Relaxed structures: Pm-3m YbHg(100) on I-42m Cu2ZnGeS4(001)

2 cells of YbHg(100) on 1 of Cu2ZnGeS4(001), with [01-1] along [100]; the film is strained by +2.3% and +2.3% in the plane and −2.6% along its normal. The learned potential PET-MAD placed the film on the substrate, for up to three pairs of terminations. DFT then relaxed up to 6 Å on each side of the interface, with the rest of the substrate held and the rest of the film rigid, and the same atoms of each slab alone.

The interface (10 Cu, 5 Ge, 8 Hg, 20 S, 8 Yb and 5 Zn atoms), relaxed in r2SCAN+rVV10:
56
Lattice="5.2623 0 0 0 5.2623 0 0 0 53.76" pbc="T T F"
Cu 2.623 0.004 7.243
S 1.218 1.538 7.501
S 4.032 3.737 7.5
Zn 5.259 0.003 8.833
Ge 2.628 2.635 8.878
S 3.899 1.348 10.231
S 1.359 3.926 10.231
Cu 2.632 0.003 11.534
Cu 0.004 2.632 11.508
S 1.276 1.276 12.828
S 3.986 3.986 12.828
Ge 0 0 14.173
Zn 2.631 2.631 14.173
S 3.986 1.276 15.519
S 1.276 3.986 15.519
Cu 2.631 0 16.818
Cu 0 2.631 16.818
S 1.355 1.355 18.118
S 3.907 3.907 18.118
Zn 0 0 19.463
Ge 2.631 2.631 19.463
S 3.907 1.355 20.809
S 1.355 3.907 20.809
Cu 2.631 0 22.108
Cu 0 2.631 22.108
S 1.276 1.276 23.408
S 3.986 3.986 23.408
Ge 0 0 24.754
Zn 2.631 2.631 24.754
S 3.986 1.276 26.099
S 1.276 3.986 26.099
Cu 2.637 0.004 27.422
Cu 0.059 2.545 27.378
S 4.005 3.884 28.636
S 1.379 1.355 28.821
Zn 4.732 0.371 29.91
Ge 2.34 3.166 30.049
Cu 1.703 0.095 30.891
S 3.455 1.534 31.458
S 0.354 4.583 32.559
Yb 0.242 1.954 33.502
Yb 2.973 4.684 33.578
Hg 2.91 2.035 35.382
Hg 0.331 4.574 35.636
Yb 0.314 1.966 37.257
Yb 2.961 4.627 37.271
Hg 2.953 1.981 39.096
Hg 0.322 4.612 39.096
Yb 0.322 1.981 40.867
Yb 2.953 4.612 40.867
Hg 2.955 1.984 42.714
Hg 0.324 4.615 42.714
Yb 0.322 1.978 44.569
Yb 2.953 4.609 44.569
Hg 2.952 1.974 46.386
Hg 0.321 4.605 46.386

The strained slab of Pm-3m YbHg(100) alone (8 Hg and 8 Yb atoms), relaxed in r2SCAN+rVV10:
16
Lattice="5.2623 0 0 0 5.2623 0 0 0 25.92" pbc="T T F"
Yb 0.381 1.95 6.752
Yb 3.012 4.582 6.753
Hg 3.012 1.95 8.419
Hg 0.381 4.581 8.419
Yb 0.38 1.95 10.307
Yb 3.011 4.581 10.307
Hg 3.011 1.95 12.115
Hg 0.38 4.581 12.115
Yb 0.38 1.95 13.887
Yb 3.011 4.581 13.887
Hg 3.013 1.953 15.734
Hg 0.382 4.584 15.734
Yb 0.381 1.947 17.588
Yb 3.012 4.578 17.588
Hg 3.01 1.943 19.405
Hg 0.379 4.574 19.405
